Relaxed surfaces of Mn3SiB (P-6m2)

Miller indices refer to the conventional cell with roughly a = 3.7 Å, c = 5.0 Å. A slab's termination, or an adsorbate's site, needn't be the most stable one. Unless it was free, the lattice is the bulk crystal's, which may come from another functional.

A (0001) slab (16 B, 48 Mn and 16 Si atoms, net moment 8.7 μB), relaxed in r2SCAN with the first 40 atoms held:
80
Lattice="6.2648 0 0 0 7.234 0 0 0 33.5039" pbc="T T F"
Si 4.177 0 12.287
Si 1.044 1.808 12.287
Si 4.177 3.617 12.287
Si 1.044 5.425 12.287
Mn 0 0 13.502
Mn 3.132 1.808 13.502
Mn 0 3.617 13.502
Mn 3.132 5.425 13.502
B 2.088 0 14.75
B 5.221 1.808 14.75
B 2.088 3.617 14.75
B 5.221 5.425 14.75
Mn 4.177 0 14.884
Mn 1.044 1.808 14.884
Mn 4.177 3.617 14.884
Mn 1.044 5.425 14.884
Mn 0 0 16.071
Mn 3.132 1.808 16.071
Mn 0 3.617 16.071
Mn 3.132 5.425 16.071
Si 4.177 0 17.433
Si 1.044 1.808 17.433
Si 4.177 3.617 17.433
Si 1.044 5.425 17.433
Mn 0 0 18.649
Mn 3.132 1.808 18.649
Mn 0 3.617 18.649
Mn 3.132 5.425 18.649
B 2.088 0 19.897
B 5.221 1.808 19.897
B 2.088 3.617 19.897
B 5.221 5.425 19.897
Mn 4.177 0 20.03
Mn 1.044 1.808 20.03
Mn 4.177 3.617 20.03
Mn 1.044 5.425 20.03
Mn 0 0 21.217
Mn 3.132 1.808 21.217
Mn 0 3.617 21.217
Mn 3.132 5.425 21.217
Si 0.852 1.984 6.951
Si 3.985 3.441 6.951
Si 4.972 1.072 7.468
Si 1.84 4.353 7.468
Mn 3.583 6.011 7.939
Mn 0.451 6.649 7.939
Mn 2.785 1.594 8.229
Mn 5.918 3.831 8.229
B 4.767 2.257 9.287
B 1.634 3.169 9.287
Mn 0.458 1.57 9.407
Mn 3.59 3.855 9.407
B 5.293 5.448 9.432
B 2.16 7.211 9.432
Mn 4.48 0.249 9.75
Mn 1.348 5.176 9.75
Mn 2.966 1.842 10.841
Mn 6.098 3.583 10.841
Mn 3.306 5.602 10.886
Mn 0.174 7.058 10.886
Si 4.176 0 22.588
Si 1.044 1.808 22.588
Si 4.176 3.617 22.588
Si 1.044 5.426 22.588
Mn 0 0 23.813
Mn 3.132 1.809 23.814
Mn 0 3.617 23.814
Mn 3.132 5.425 23.813
B 2.088 0 25.137
Mn 4.177 0 25.146
Mn 1.045 1.809 25.146
B 5.221 1.808 25.137
B 2.089 3.617 25.137
Mn 4.177 3.617 25.146
Mn 1.044 5.425 25.146
B 5.221 5.426 25.137
Mn 0 0 26.426
Mn 3.133 1.808 26.427
Mn 0 3.617 26.427
Mn 3.132 5.426 26.426
